Computed properties of CsAlC2S3O3 (P1)

This crystal was built from CsAlC2O6 (R-3; itself a constructed crystal) by replacing 50% of the O by S in an ordered pattern.

Method
Our DFT code relaxed the cell in HSE06, with our DFT code's soft PAW datasets, plane waves to 420 eV, Gaussian smearing of 0.02 eV, and energies, forces and stresses corrected to twice the k-points along each axis by r2SCAN's change. A copy was also relaxed with r2SCAN (our DFT code).

Computing times, on virtual CPUs of a shared AMD EPYC server
Method | k-points | One run
HSE06 (our DFT code) | 3×3×3 | 79 s on 1 CPU
r2SCAN (our DFT code) | 6×6×6 | 3.1 min on 1 CPU
mBJ (VASP) | 6×6×6 | not given
mTASK (VASP) | 6×6×6 | not given
DD-RSH-CAM (VASP) | 3×3×3 | not given
One run is the wall time to compute the 10-atom cell from scratch, at fixed geometry with those k-points, plus any analysis of its bands, orbitals and charges, which differs between methods. One run of DD-RSH-CAM (VASP) leaves out the run for its permittivity. Semilocal runs correct the energies, forces and stresses of HSE06 (our DFT code) for a coarse k-mesh, and a single run's time leaves them out.

The cell's proportions changed by 30% as it relaxed. The formation energy's elemental references include diamond-cubic C and the S8 molecule. The HSE06 k-mesh is coarse, which can put its gap about 0.05 eV off.

Structure
The crystal is triclinic (P1). Its primitive cell in JSON:
{"lattice_angstrom": [[5.2405, 0.4051, 0.1151], [-2.9686, -4.7076, -0.489], [0.0682, 2.298, -7.7984]], "species": ["C", "C", "O", "O", "O", "S", "S", "S", "Al", "Cs"], "fractional": [[0.1756, 0.4094, 0.647], [0.8222, 0.6293, 0.3508], [0.2522, 0.6716, 0.6443], [0.8887, 0.1751, 0.6326], [0.0913, 0.8622, 0.413], [0.7409, 0.2761, 0.2872], [0.4865, 0.3855, 0.6934], [0.5014, 0.6287, 0.3118], [0.4817, 0.9846, 0.5163], [0.0595, 0.9775, 0.0036]]}

Properties
Method | Band gap (eV) | Formation energy (eV/atom) | Volume per atom (Å³)
HSE06 | 2.99 | −1.084 | 18.81
r2SCAN | 2.16 | −1.175 | 18.58

In HSE06 the gap is indirect. The hybrid DD-RSH-CAM in the program VASP disagrees on the band gap, giving 4.29 eV. Local-orbital PBEsol+D3(BJ) in the program SIESTA disagrees on the volume per atom, giving 17.25 Å³.

Stability
At 0 K, HSE06 finds no imaginary vibration at the zone centre, though PBEsol in our DFT code finds almost no stiffness against one strain.